Relaxed point defects in FeGaN2 (I-42d)

Each is one defect in a periodic cell, named by the atoms that it adds and removes. Nearby atoms may have rearranged, and its site needn't be the most stable one. Unless it was free, the lattice is the bulk crystal's, which may come from another functional.

One Ga vacancy (Fe20Ga19N40, net moment 3 μB), relaxed in r2SCAN:
79
Lattice="4.5068 0 8.9153 4.5068 9.0137 0 -18.0273 -13.5205 0" pbc="T T T"
Ga -15.775 -11.276 0.012
Fe -13.533 -9.009 0.002
Fe -13.514 -4.514 0.014
Fe -9.003 -4.498 0.001
Ga -6.755 -2.248 0
Fe 0.01 4.506 0.005
Ga 2.247 6.775 0.003
N -14.647 -10.14 1.121
N -12.4 -7.892 1.094
N -10.115 -5.628 1.1
N -7.878 -3.379 1.122
N -5.632 -1.116 1.114
N -1.132 -1.109 1.132
N -3.404 1.123 1.097
N 1.13 1.108 1.138
N -1.111 3.384 1.105
N 1.126 5.639 1.12
Ga -11.279 -9.009 2.222
Fe -9.012 -6.759 2.212
Ga -6.741 -4.506 2.224
Fe -9.012 -2.258 2.232
Fe -4.506 -2.243 2.232
Ga -2.261 0.008 2.248
Fe 0.016 2.257 2.236
Ga 2.255 4.511 2.24
Fe 4.496 6.759 2.231
Ga -11.26 -4.517 2.252
N -12.245 -5.835 3.249
N -12.393 -10.14 3.342
N -5.629 -3.375 3.345
N -1.282 1.328 3.251
N -10.161 -7.873 3.354
N -7.859 -5.645 3.356
N -10.131 -3.385 3.354
N -3.387 -1.12 3.356
N 1.147 3.379 3.364
N 3.365 5.639 3.363
Fe -11.283 -6.749 4.429
Fe -2.236 2.245 4.428
Ga -9.011 -4.515 4.469
Ga -4.495 -4.504 4.452
Fe -6.759 -2.25 4.459
Fe -2.24 -2.231 4.488
Ga -4.507 0.012 4.47
Fe 2.246 2.235 4.488
Ga 4.5 4.509 4.451
N -12.394 -7.892 5.565
N -7.884 -7.863 5.555
N -10.141 -5.652 5.554
N -5.631 -5.627 5.562
N -7.881 -3.381 5.574
N -3.369 -3.354 5.564
N -5.637 -1.12 5.577
N 3.373 3.358 5.563
N -1.317 -1.27 5.666
N 1.323 1.274 5.664
Ga -13.521 -11.283 6.695
Fe -11.274 -9.012 6.694
Ga -9.013 -6.756 6.683
Fe -6.751 -4.504 6.687
Ga -0.001 -2.253 6.667
Ga -4.504 -2.236 6.694
Fe -2.253 0.013 6.68
Fe 2.255 -0.01 6.68
Ga 0.008 2.258 6.665
Fe 2.258 4.511 6.702
N -10.145 -7.879 7.804
N -7.883 -5.626 7.801
N -5.626 -3.376 7.803
N -1.117 -3.398 7.817
N -3.388 -1.11 7.818
N 1.113 -1.124 7.786
N -1.113 1.131 7.779
N 3.391 1.108 7.819
N 1.13 3.401 7.81
N 5.631 3.371 7.807
Ga -6.751 -6.758 8.908
Fe -0.007 0.002 8.899
Ga 2.255 2.25 8.914
